Relaxed structures from a DFT study of Os on Ta's site at the coherent twin boundary on (112) in Ta (Im-3m)

They can include metastable forms and reference structures, such as a clean host or a free molecule. Learned potentials proposed many of the starting structures, and made any amorphous part.

A guest at one site (OsTa155), relaxed in r2SCAN with the slip held:
156
Lattice="0 -9.348 0 8.5867 4.674 0 0 0 35.1495" pbc="T T T"
Ta 0.502 -7.011 0.669
Ta 3.363 -7.011 0.663
Ta 0.5 -2.337 0.671
Ta 3.361 -2.337 0.668
Ta 6.226 -2.337 0.666
Ta 6.226 2.337 0.667
Ta 2.411 -4.673 2.022
Ta 5.275 -4.672 2.013
Ta 8.136 -4.671 2.019
Ta 2.411 -0.001 2.022
Ta 5.275 -0.002 2.013
Ta 8.136 -0.003 2.019
Ta 1.452 -7.011 3.367
Ta 1.455 -2.337 3.374
Ta 4.314 -2.337 3.37
Ta 7.18 -2.337 3.381
Ta 4.315 2.337 3.356
Ta 7.181 2.337 3.368
Ta 0.494 -4.676 4.731
Ta 3.357 -4.672 4.725
Ta 6.215 -4.671 4.715
Ta 0.494 0.002 4.731
Ta 3.357 -0.002 4.725
Ta 6.215 -0.003 4.715
Ta 2.407 -7.011 6.04
Ta 2.382 -2.337 6.093
Ta 5.253 -2.337 6.08
Ta 8.126 -2.337 6.109
Ta 5.24 2.337 6.06
Ta 8.118 2.337 6.081
Ta 1.407 -4.711 7.397
Ta 4.278 -4.689 7.384
Ta 7.141 -4.706 7.356
Ta 1.407 0.037 7.397
Ta 4.278 0.015 7.384
Ta 7.141 0.032 7.356
Os 0.544 -7.011 8.691
Ta 3.326 -7.011 8.758
Ta 0.579 -2.337 8.787
Ta 3.472 -2.337 8.781
Ta 6.402 -2.337 8.764
Ta 6.267 2.337 8.774
Ta 2.01 -4.678 10.121
Ta 4.877 -4.678 10.109
Ta 7.743 -4.674 10.087
Ta 2.01 0.005 10.121
Ta 4.877 0.004 10.109
Ta 7.743 0 10.087
Ta 0.02 -7.011 11.429
Ta 2.874 -7.011 11.535
Ta 0.004 -2.337 11.51
Ta 2.872 -2.337 11.509
Ta 5.746 -2.337 11.494
Ta 5.723 2.337 11.531
Ta 0.953 -4.681 12.799
Ta 3.82 -4.67 12.816
Ta 6.689 -4.665 12.812
Ta 0.953 0.007 12.799
Ta 3.82 -0.004 12.816
Ta 6.689 -0.009 12.812
Ta 7.66 -2.337 14.149
Ta 1.922 -7.011 14.164
Ta 1.932 -2.337 14.162
Ta 4.795 -2.337 14.171
Ta 4.786 2.337 14.181
Ta 7.653 2.337 14.162
Ta 0.024 -4.677 15.512
Ta 2.887 -4.673 15.518
Ta 5.75 -4.672 15.521
Ta 0.024 0.003 15.512
Ta 2.887 -0.001 15.518
Ta 5.75 -0.002 15.521
Ta 0.974 -7.011 16.863
Ta 3.84 -7.011 16.874
Ta 0.978 -2.337 16.862
Ta 3.837 -2.337 16.873
Ta 6.698 -2.337 16.871
Ta 6.704 2.337 16.865
Ta 1.926 -4.675 18.216
Ta 4.789 -4.673 18.223
Ta 7.651 -4.673 18.219
Ta 1.926 0.001 18.216
Ta 4.789 -0.001 18.223
Ta 7.651 -0.001 18.219
Ta 0.013 -7.011 19.568
Ta 2.876 -7.011 19.572
Ta 0.013 -2.337 19.568
Ta 2.873 -2.337 19.573
Ta 5.736 -2.337 19.573
Ta 5.739 2.337 19.571
Ta 0.966 -4.674 20.919
Ta 3.828 -4.674 20.924
Ta 6.691 -4.674 20.923
Ta 0.966 0 20.919
Ta 3.828 0 20.924
Ta 6.691 0 20.923
Ta 1.927 -7.011 22.271
Ta 1.925 -2.337 22.273
Ta 4.788 -2.337 22.275
Ta 7.651 -2.337 22.273
Ta 4.789 2.337 22.275
Ta 7.65 2.337 22.273
Ta 0.03 -4.674 23.628
Ta 2.892 -4.674 23.629
Ta 5.754 -4.674 23.63
Ta 0.03 0 23.628
Ta 2.892 0 23.629
Ta 5.754 0 23.63
Ta 0.981 -7.011 24.937
Ta 3.844 -7.011 24.938
Ta 0.981 -2.337 24.937
Ta 3.844 -2.337 24.938
Ta 6.706 -2.337 24.937
Ta 6.706 2.337 24.938
Ta 1.839 -4.674 26.342
Ta 4.701 -4.674 26.343
Ta 7.563 -4.674 26.342
Ta 1.839 0 26.342
Ta 4.701 0 26.343
Ta 7.563 0 26.342
Ta 0.41 -7.011 27.693
Ta 3.272 -7.011 27.693
Ta 0.411 -2.337 27.693
Ta 3.273 -2.337 27.692
Ta 6.135 -2.337 27.692
Ta 6.134 2.337 27.693
Ta 2.418 -4.674 29.097
Ta 5.28 -4.674 29.097
Ta 8.143 -4.674 29.097
Ta 2.418 0 29.097
Ta 5.28 0 29.097
Ta 8.143 0 29.097
Ta 1.467 -7.011 30.407
Ta 1.467 -2.337 30.406
Ta 4.33 -2.337 30.405
Ta 7.193 -2.337 30.405
Ta 4.329 2.337 30.405
Ta 7.191 2.337 30.405
Ta 0.503 -4.673 31.763
Ta 3.365 -4.674 31.761
Ta 6.227 -4.674 31.761
Ta 0.503 -0.001 31.763
Ta 3.365 0 31.761
Ta 6.227 0 31.761
Ta 2.407 -7.011 33.114
Ta 2.406 -2.337 33.114
Ta 5.269 -2.337 33.113
Ta 8.132 -2.337 33.114
Ta 5.269 2.337 33.113
Ta 8.131 2.337 33.114
Ta 1.45 -4.673 34.466
Ta 4.312 -4.672 34.462
Ta 7.174 -4.673 34.465
Ta 1.45 -0.001 34.466
Ta 4.312 -0.002 34.462
Ta 7.174 -0.001 34.465

A guest at one site (OsTa155), relaxed in r2SCAN with the slip held:
156
Lattice="0 -9.348 0 8.5867 4.674 0 0 0 35.1495" pbc="T T T"
Ta 0.497 -7.014 0.666
Ta 3.36 -7.012 0.669
Ta 0.497 -2.334 0.666
Ta 3.36 -2.336 0.669
Ta 6.224 -2.338 0.664
Ta 6.224 2.338 0.664
Ta 2.413 -4.674 2.023
Ta 5.27 -4.674 2.023
Ta 8.132 -4.674 2.027
Ta 2.4 0 2.016
Ta 5.265 0 2.002
Ta 8.137 0 2.02
Ta 1.45 -7.013 3.372
Ta 1.45 -2.335 3.372
Ta 4.314 -2.333 3.373
Ta 7.174 -2.341 3.367
Ta 4.314 2.333 3.373
Ta 7.174 2.341 3.367
Ta 0.494 -4.674 4.714
Ta 3.352 -4.674 4.729
Ta 6.227 -4.674 4.724
Ta 3.358 0 4.683
Ta 6.197 0 4.703
Ta 0.516 0 4.763
Ta 8.096 -2.315 6.045
Ta 8.096 2.315 6.045
Ta 2.37 -7.054 6.081
Ta 2.37 -2.294 6.081
Ta 5.243 -2.333 6.072
Ta 5.243 2.333 6.072
Ta 1.443 -4.674 7.362
Ta 4.307 -4.674 7.368
Ta 7.228 -4.674 7.372
Os 1.427 0 7.36
Ta 4.229 0 7.378
Ta 7.153 0 7.357
Ta 0.59 -7.038 8.72
Ta 0.59 -2.31 8.72
Ta 3.452 -7.004 8.781
Ta 3.452 -2.343 8.781
Ta 6.319 -2.333 8.764
Ta 6.319 2.333 8.764
Ta 2.017 -4.674 10.102
Ta 4.884 -4.674 10.121
Ta 7.723 -4.674 10.12
Ta 2.025 0 10.058
Ta 4.897 0 10.104
Ta 7.765 0 10.094
Ta 0.012 -7.014 11.493
Ta 2.871 -7.021 11.51
Ta 0.012 -2.334 11.493
Ta 2.871 -2.327 11.51
Ta 5.736 -2.338 11.511
Ta 5.736 2.338 11.511
Ta 0.958 -4.674 12.807
Ta 3.821 -4.674 12.819
Ta 6.685 -4.674 12.819
Ta 0.968 0 12.799
Ta 3.827 0 12.806
Ta 6.69 0 12.819
Ta 1.928 -7.012 14.165
Ta 1.928 -2.336 14.165
Ta 4.79 -2.336 14.172
Ta 7.655 -2.337 14.167
Ta 4.79 2.336 14.172
Ta 7.655 2.337 14.167
Ta 0.022 -4.674 15.518
Ta 2.885 -4.674 15.522
Ta 5.749 -4.674 15.523
Ta 0.025 0 15.515
Ta 2.884 0 15.519
Ta 5.746 0 15.525
Ta 0.976 -7.011 16.868
Ta 3.838 -7.012 16.872
Ta 0.976 -2.337 16.868
Ta 3.838 -2.336 16.872
Ta 6.701 -2.337 16.873
Ta 6.701 2.337 16.873
Ta 1.926 -4.674 18.219
Ta 4.788 -4.674 18.222
Ta 7.65 -4.674 18.222
Ta 1.925 0 18.22
Ta 4.788 0 18.224
Ta 7.65 0 18.222
Ta 0.011 -7.011 19.573
Ta 2.873 -7.011 19.573
Ta 0.011 -2.337 19.573
Ta 2.873 -2.337 19.573
Ta 5.736 -2.337 19.574
Ta 5.736 2.337 19.574
Ta 0.966 -4.674 20.923
Ta 3.828 -4.674 20.925
Ta 6.69 -4.674 20.925
Ta 0.965 0 20.923
Ta 3.828 0 20.925
Ta 6.691 0 20.925
Ta 1.925 -7.011 22.275
Ta 1.925 -2.337 22.275
Ta 4.787 -2.337 22.276
Ta 7.649 -2.337 22.276
Ta 4.787 2.337 22.276
Ta 7.649 2.337 22.276
Ta 0.028 -4.674 23.631
Ta 2.89 -4.674 23.631
Ta 5.752 -4.674 23.632
Ta 0.028 0 23.631
Ta 2.89 0 23.631
Ta 5.753 0 23.631
Ta 0.98 -7.011 24.939
Ta 3.842 -7.011 24.94
Ta 0.98 -2.337 24.939
Ta 3.842 -2.337 24.94
Ta 6.704 -2.337 24.94
Ta 6.704 2.337 24.94
Ta 1.836 -4.674 26.344
Ta 4.698 -4.674 26.345
Ta 7.561 -4.674 26.345
Ta 1.836 0 26.344
Ta 4.698 0 26.345
Ta 7.56 0 26.344
Ta 0.408 -7.011 27.695
Ta 3.27 -7.011 27.693
Ta 0.408 -2.337 27.695
Ta 3.27 -2.337 27.693
Ta 6.132 -2.337 27.694
Ta 6.132 2.337 27.694
Ta 2.415 -4.674 29.098
Ta 5.278 -4.674 29.098
Ta 8.139 -4.674 29.098
Ta 2.415 0 29.099
Ta 5.277 0 29.098
Ta 8.138 0 29.098
Ta 1.464 -7.01 30.408
Ta 1.464 -2.338 30.408
Ta 4.327 -2.337 30.406
Ta 7.189 -2.337 30.407
Ta 4.327 2.337 30.406
Ta 7.189 2.337 30.407
Ta 0.5 -4.674 31.765
Ta 3.362 -4.674 31.763
Ta 6.223 -4.674 31.763
Ta 0.501 0 31.761
Ta 3.363 0 31.763
Ta 6.224 0 31.763
Ta 2.401 -7.011 33.115
Ta 2.401 -2.337 33.115
Ta 5.264 -2.338 33.111
Ta 8.126 -2.338 33.114
Ta 5.264 2.338 33.111
Ta 8.126 2.338 33.114
Ta 1.45 -4.674 34.469
Ta 4.309 -4.674 34.466
Ta 7.172 -4.674 34.465
Ta 1.447 0 34.465
Ta 4.311 0 34.46
Ta 7.174 0 34.467

A guest at one site (OsTa155), relaxed in r2SCAN with the slip held:
156
Lattice="0 -9.348 0 8.5867 4.674 0 0 0 35.1495" pbc="T T T"
Ta 0.501 -7.011 0.686
Ta 3.354 -7.011 0.669
Ta 0.499 -2.337 0.671
Ta 3.362 -2.337 0.673
Ta 6.223 -2.337 0.672
Ta 6.217 2.337 0.653
Ta 2.408 -4.677 2.03
Ta 5.269 -4.677 2.022
Ta 8.129 -4.669 2.016
Ta 2.408 0.003 2.03
Ta 5.269 0.003 2.022
Ta 8.129 -0.005 2.016
Ta 4.321 2.337 3.334
Ta 1.474 -7.011 3.427
Ta 1.449 -2.337 3.37
Ta 4.306 -2.337 3.379
Ta 7.184 -2.337 3.372
Ta 7.162 2.337 3.353
Ta 0.475 -4.652 4.696
Ta 3.338 -4.716 4.733
Ta 6.21 -4.674 4.711
Ta 0.475 -0.022 4.696
Ta 3.338 0.042 4.733
Ta 6.21 0 4.711
Os 2.39 -7.011 6.042
Ta 2.392 -2.337 6.057
Ta 5.265 -2.337 6.058
Ta 8.174 -2.337 6.054
Ta 5.201 2.337 6.051
Ta 8.104 2.337 6.059
Ta 1.456 -4.711 7.331
Ta 1.456 0.037 7.331
Ta 4.312 -4.659 7.37
Ta 7.17 -4.675 7.36
Ta 4.312 -0.015 7.37
Ta 7.17 0.001 7.36
Ta 3.403 -7.011 8.695
Ta 0.579 -2.337 8.746
Ta 6.28 2.337 8.746
Ta 0.573 -7.011 8.78
Ta 3.441 -2.337 8.754
Ta 6.321 -2.337 8.763
Ta 2.017 -4.682 10.091
Ta 4.877 -4.675 10.097
Ta 7.743 -4.678 10.105
Ta 2.017 0.008 10.091
Ta 4.877 0.001 10.097
Ta 7.743 0.004 10.105
Ta 0.007 -7.011 11.516
Ta 2.87 -7.011 11.492
Ta 0.011 -2.337 11.503
Ta 2.872 -2.337 11.504
Ta 5.731 -2.337 11.511
Ta 5.737 2.337 11.506
Ta 0.964 -4.673 12.815
Ta 3.823 -4.676 12.811
Ta 6.686 -4.674 12.818
Ta 0.964 -0.001 12.815
Ta 3.823 0.002 12.811
Ta 6.686 0 12.818
Ta 1.93 -7.011 14.164
Ta 1.928 -2.337 14.169
Ta 4.788 -2.337 14.171
Ta 7.651 -2.337 14.174
Ta 4.79 2.337 14.168
Ta 7.652 2.337 14.17
Ta 0.022 -4.673 15.523
Ta 2.884 -4.674 15.519
Ta 5.746 -4.675 15.521
Ta 0.022 -0.001 15.523
Ta 2.884 0 15.519
Ta 5.746 0.001 15.521
Ta 0.976 -7.011 16.871
Ta 3.839 -7.011 16.87
Ta 0.978 -2.337 16.871
Ta 3.839 -2.337 16.871
Ta 6.701 -2.337 16.872
Ta 6.702 2.337 16.873
Ta 1.926 -4.674 18.223
Ta 4.788 -4.675 18.222
Ta 7.651 -4.674 18.224
Ta 1.926 0 18.223
Ta 4.788 0.001 18.222
Ta 7.651 0 18.224
Ta 0.012 -7.011 19.575
Ta 2.874 -7.011 19.575
Ta 0.013 -2.337 19.576
Ta 2.874 -2.337 19.575
Ta 5.736 -2.337 19.575
Ta 5.737 2.337 19.576
Ta 0.968 -4.674 20.926
Ta 3.83 -4.674 20.926
Ta 6.692 -4.674 20.926
Ta 0.968 0 20.926
Ta 3.83 0 20.926
Ta 6.692 0 20.926
Ta 1.927 -7.011 22.277
Ta 1.927 -2.337 22.277
Ta 4.789 -2.337 22.277
Ta 7.651 -2.337 22.277
Ta 4.789 2.337 22.277
Ta 7.651 2.337 22.277
Ta 0.03 -4.674 23.633
Ta 2.892 -4.674 23.633
Ta 5.754 -4.674 23.633
Ta 0.03 0 23.633
Ta 2.892 0 23.633
Ta 5.754 0 23.633
Ta 0.982 -7.011 24.942
Ta 3.844 -7.011 24.942
Ta 0.982 -2.337 24.942
Ta 3.844 -2.337 24.941
Ta 6.707 -2.337 24.941
Ta 6.706 2.337 24.942
Ta 1.837 -4.674 26.347
Ta 4.7 -4.674 26.346
Ta 7.562 -4.674 26.346
Ta 1.837 0 26.347
Ta 4.7 0 26.346
Ta 7.562 0 26.346
Ta 0.409 -7.011 27.695
Ta 3.27 -7.011 27.698
Ta 0.408 -2.337 27.697
Ta 3.27 -2.337 27.696
Ta 6.132 -2.337 27.696
Ta 6.133 2.337 27.696
Ta 2.415 -4.673 29.102
Ta 5.277 -4.674 29.099
Ta 8.14 -4.674 29.1
Ta 2.415 -0.001 29.102
Ta 5.277 0 29.099
Ta 8.14 0 29.1
Ta 1.465 -7.011 30.409
Ta 1.466 -2.337 30.412
Ta 4.327 -2.337 30.409
Ta 7.189 -2.337 30.408
Ta 4.328 2.337 30.409
Ta 7.19 2.337 30.409
Ta 0.499 -4.675 31.766
Ta 3.362 -4.673 31.767
Ta 6.224 -4.672 31.762
Ta 0.499 0.001 31.766
Ta 3.362 -0.001 31.767
Ta 6.224 -0.002 31.762
Ta 2.401 -7.011 33.118
Ta 2.405 -2.337 33.122
Ta 5.264 -2.337 33.116
Ta 8.127 -2.337 33.116
Ta 5.265 2.337 33.109
Ta 8.129 2.337 33.117
Ta 1.447 -4.677 34.47
Ta 4.31 -4.674 34.468
Ta 7.174 -4.673 34.461
Ta 1.447 0.003 34.47
Ta 4.31 0 34.468
Ta 7.174 -0.001 34.461

A guest at one site (OsTa155), relaxed in r2SCAN with the slip held:
156
Lattice="0 -9.348 0 8.5867 4.674 0 0 0 35.1495" pbc="T T T"
Ta 0.473 -6.988 0.648
Ta 0.473 -2.36 0.648
Ta 3.336 -7.058 0.689
Ta 3.336 -2.29 0.689
Ta 6.207 -2.338 0.665
Ta 6.207 2.338 0.665
Ta 2.406 -4.674 2.004
Ta 5.28 -4.674 2.005
Ta 8.193 -4.674 2.009
Os 2.403 0 2.001
Ta 5.208 0 2.001
Ta 8.121 0 2.003
Ta 1.474 -7.058 3.319
Ta 1.474 -2.29 3.319
Ta 7.19 -2.336 3.345
Ta 7.19 2.336 3.345
Ta 4.337 -2.359 3.36
Ta 4.337 2.359 3.36
Ta 3.346 0 4.631
Ta 0.505 -4.674 4.677
Ta 3.36 -4.674 4.688
Ta 6.236 -4.674 4.699
Ta 0.492 0 4.721
Ta 6.218 0 4.684
Ta 2.399 -7.017 6.031
Ta 2.399 -2.331 6.031
Ta 5.26 -2.333 6.041
Ta 8.121 -2.34 6.04
Ta 5.26 2.333 6.041
Ta 8.121 2.34 6.04
Ta 1.442 -4.674 7.345
Ta 4.302 -4.674 7.347
Ta 1.448 0 7.347
Ta 4.302 0 7.339
Ta 7.168 0 7.347
Ta 7.17 -4.674 7.363
Ta 0.585 -7.012 8.75
Ta 3.447 -7.013 8.752
Ta 0.585 -2.336 8.75
Ta 3.447 -2.335 8.752
Ta 6.307 -2.335 8.757
Ta 6.307 2.335 8.757
Ta 2.017 -4.674 10.102
Ta 4.879 -4.674 10.102
Ta 7.739 -4.674 10.109
Ta 2.015 0 10.101
Ta 4.879 0 10.107
Ta 7.741 0 10.102
Ta 0.009 -7.01 11.508
Ta 2.871 -7.012 11.507
Ta 0.009 -2.338 11.508
Ta 2.871 -2.336 11.507
Ta 5.733 -2.337 11.51
Ta 5.733 2.337 11.51
Ta 0.961 -4.674 12.817
Ta 3.822 -4.674 12.816
Ta 6.685 -4.674 12.819
Ta 0.961 0 12.817
Ta 3.823 0 12.818
Ta 6.686 0 12.817
Ta 1.926 -7.011 14.172
Ta 1.926 -2.337 14.172
Ta 4.788 -2.337 14.173
Ta 7.651 -2.337 14.173
Ta 4.788 2.337 14.173
Ta 7.651 2.337 14.173
Ta 0.022 -4.674 15.525
Ta 2.884 -4.674 15.525
Ta 5.747 -4.674 15.525
Ta 0.023 0 15.525
Ta 2.884 0 15.525
Ta 5.747 0 15.525
Ta 0.977 -7.011 16.876
Ta 3.839 -7.011 16.876
Ta 0.977 -2.337 16.876
Ta 3.839 -2.337 16.876
Ta 6.702 -2.337 16.876
Ta 6.702 2.337 16.876
Ta 1.926 -4.674 18.228
Ta 4.788 -4.674 18.227
Ta 7.651 -4.674 18.228
Ta 1.926 0 18.228
Ta 4.788 0 18.228
Ta 7.651 0 18.228
Ta 0.013 -7.011 19.58
Ta 2.875 -7.011 19.58
Ta 0.013 -2.337 19.58
Ta 2.875 -2.337 19.58
Ta 5.738 -2.337 19.58
Ta 5.738 2.337 19.58
Ta 0.968 -4.674 20.931
Ta 3.831 -4.674 20.931
Ta 6.693 -4.674 20.931
Ta 0.969 0 20.931
Ta 3.831 0 20.931
Ta 6.693 0 20.93
Ta 1.927 -7.011 22.283
Ta 1.927 -2.337 22.283
Ta 4.789 -2.337 22.282
Ta 7.652 -2.337 22.282
Ta 4.789 2.337 22.282
Ta 7.652 2.337 22.282
Ta 0.031 -4.674 23.639
Ta 2.893 -4.674 23.639
Ta 5.755 -4.674 23.638
Ta 0.031 0 23.638
Ta 2.893 0 23.639
Ta 5.755 0 23.637
Ta 0.982 -7.011 24.948
Ta 3.845 -7.011 24.947
Ta 0.982 -2.337 24.948
Ta 3.845 -2.337 24.947
Ta 6.706 -2.337 24.946
Ta 6.706 2.337 24.946
Ta 1.836 -4.674 26.353
Ta 4.698 -4.674 26.352
Ta 7.559 -4.674 26.352
Ta 1.837 0 26.353
Ta 4.699 0 26.351
Ta 7.561 0 26.352
Ta 0.405 -7.013 27.702
Ta 3.266 -7.01 27.703
Ta 0.405 -2.335 27.702
Ta 3.266 -2.338 27.703
Ta 6.129 -2.338 27.699
Ta 6.129 2.338 27.699
Ta 2.413 -4.674 29.111
Ta 5.274 -4.674 29.107
Ta 8.139 -4.674 29.108
Ta 2.412 0 29.109
Ta 5.274 0 29.101
Ta 8.137 0 29.108
Ta 1.46 -7.014 30.417
Ta 1.46 -2.334 30.417
Ta 4.323 -2.338 30.416
Ta 7.187 -2.338 30.41
Ta 4.323 2.338 30.416
Ta 7.187 2.338 30.41
Ta 0.497 -4.674 31.772
Ta 3.359 -4.674 31.775
Ta 6.22 -4.674 31.773
Ta 0.499 0 31.787
Ta 3.352 0 31.77
Ta 6.216 0 31.755
Ta 2.395 -7.015 33.131
Ta 2.395 -2.333 33.131
Ta 5.258 -2.333 33.123
Ta 8.118 -2.342 33.117
Ta 5.258 2.333 33.123
Ta 8.118 2.342 33.117
Ta 4.313 0 34.437
Ta 1.441 -4.674 34.471
Ta 4.296 -4.674 34.479
Ta 7.175 -4.674 34.473
Ta 1.462 0 34.526
Ta 7.151 0 34.457

A guest at one site (OsTa155), relaxed in r2SCAN with the slip held:
156
Lattice="0 -9.348 0 8.5867 4.674 0 0 0 35.1495" pbc="T T T"
Os 0.495 -7.011 0.655
Ta 3.298 -7.011 0.651
Ta 0.495 -2.337 0.655
Ta 3.37 -2.337 0.654
Ta 6.279 -2.337 0.659
Ta 6.208 2.337 0.655
Ta 5.282 -4.675 1.994
Ta 2.429 -4.649 2.008
Ta 8.153 -4.627 1.971
Ta 2.429 -0.025 2.008
Ta 5.282 0.001 1.994
Ta 8.153 -0.047 1.971
Ta 1.436 -7.011 3.283
Ta 1.455 -2.337 3.339
Ta 4.31 2.337 3.336
Ta 7.187 2.337 3.329
Ta 4.33 -2.337 3.35
Ta 7.171 -2.337 3.371
Ta 0.499 -4.678 4.677
Ta 3.361 -4.679 4.689
Ta 6.223 -4.671 4.686
Ta 0.499 0.004 4.677
Ta 3.361 0.005 4.689
Ta 6.223 -0.003 4.686
Ta 2.39 -7.011 6.029
Ta 2.391 -2.337 6.041
Ta 8.122 -2.337 6.041
Ta 5.255 2.337 6.042
Ta 8.115 2.337 6.037
Ta 5.258 -2.337 6.056
Ta 1.44 -4.675 7.348
Ta 7.166 -4.674 7.349
Ta 1.44 0.002 7.348
Ta 7.166 0 7.349
Ta 4.301 -4.675 7.356
Ta 4.301 0.001 7.356
Ta 0.585 -7.011 8.754
Ta 3.445 -7.011 8.755
Ta 0.583 -2.337 8.751
Ta 3.444 -2.337 8.754
Ta 6.309 -2.337 8.761
Ta 6.309 2.337 8.756
Ta 2.015 -4.675 10.105
Ta 4.876 -4.676 10.107
Ta 7.739 -4.674 10.105
Ta 2.015 0.001 10.105
Ta 4.876 0.002 10.107
Ta 7.739 0 10.105
Ta 0.008 -7.011 11.51
Ta 2.871 -7.011 11.51
Ta 0.009 -2.337 11.508
Ta 2.87 -2.337 11.51
Ta 5.733 -2.337 11.511
Ta 5.733 2.337 11.51
Ta 0.959 -4.674 12.819
Ta 3.821 -4.674 12.819
Ta 6.684 -4.674 12.819
Ta 0.959 0 12.819
Ta 3.821 0 12.819
Ta 6.684 0 12.819
Ta 1.925 -7.011 14.175
Ta 1.925 -2.337 14.174
Ta 4.787 -2.337 14.175
Ta 7.65 -2.337 14.174
Ta 4.787 2.337 14.175
Ta 7.65 2.337 14.174
Ta 0.021 -4.674 15.527
Ta 2.883 -4.674 15.527
Ta 5.746 -4.674 15.527
Ta 0.021 0 15.527
Ta 2.883 0 15.527
Ta 5.746 0 15.527
Ta 0.977 -7.011 16.877
Ta 3.839 -7.011 16.877
Ta 0.977 -2.337 16.877
Ta 3.839 -2.337 16.877
Ta 6.701 -2.337 16.877
Ta 6.701 2.337 16.877
Ta 1.927 -4.674 18.229
Ta 4.789 -4.674 18.229
Ta 7.651 -4.674 18.229
Ta 1.927 0 18.229
Ta 4.789 0 18.229
Ta 7.651 0 18.229
Ta 0.014 -7.011 19.581
Ta 2.876 -7.011 19.582
Ta 0.014 -2.337 19.582
Ta 2.876 -2.337 19.582
Ta 5.738 -2.337 19.581
Ta 5.738 2.337 19.582
Ta 0.969 -4.674 20.932
Ta 3.832 -4.674 20.932
Ta 6.694 -4.674 20.932
Ta 0.969 0 20.932
Ta 3.832 0 20.932
Ta 6.694 0 20.932
Ta 1.928 -7.011 22.284
Ta 1.928 -2.337 22.284
Ta 4.79 -2.337 22.284
Ta 7.653 -2.337 22.284
Ta 4.79 2.337 22.284
Ta 7.653 2.337 22.284
Ta 0.032 -4.674 23.64
Ta 2.894 -4.674 23.64
Ta 5.756 -4.674 23.64
Ta 0.032 0 23.64
Ta 2.894 0 23.64
Ta 5.756 0 23.64
Ta 0.983 -7.011 24.949
Ta 3.844 -7.011 24.948
Ta 3.845 -2.337 24.949
Ta 6.707 -2.337 24.949
Ta 6.707 2.337 24.949
Ta 0.982 -2.337 24.951
Ta 1.839 -4.674 26.354
Ta 4.701 -4.672 26.351
Ta 7.563 -4.673 26.354
Ta 1.839 0 26.354
Ta 4.701 -0.002 26.351
Ta 7.563 -0.001 26.354
Ta 0.406 -7.011 27.705
Ta 3.269 -7.011 27.698
Ta 0.408 -2.337 27.708
Ta 3.269 -2.337 27.703
Ta 6.132 -2.337 27.704
Ta 6.133 2.337 27.705
Ta 2.411 -4.674 29.11
Ta 5.277 -4.673 29.103
Ta 8.137 -4.672 29.11
Ta 2.411 0 29.11
Ta 5.277 -0.001 29.103
Ta 8.137 -0.002 29.11
Ta 1.455 -7.011 30.418
Ta 1.462 -2.337 30.422
Ta 4.323 -2.337 30.417
Ta 7.187 -2.337 30.43
Ta 4.319 2.337 30.403
Ta 7.187 2.337 30.418
Ta 0.492 -4.678 31.782
Ta 3.355 -4.677 31.773
Ta 6.216 -4.669 31.769
Ta 0.492 0.004 31.782
Ta 3.355 0.003 31.773
Ta 6.216 -0.005 31.769
Ta 2.407 -7.011 33.088
Ta 2.39 -2.337 33.13
Ta 5.268 -2.337 33.123
Ta 5.247 2.337 33.109
Ta 8.123 2.337 33.12
Ta 8.142 -2.337 33.176
Ta 1.424 -4.721 34.487
Ta 4.295 -4.673 34.464
Ta 7.149 -4.699 34.451
Ta 1.424 0.047 34.487
Ta 4.295 -0.001 34.464
Ta 7.149 0.025 34.451
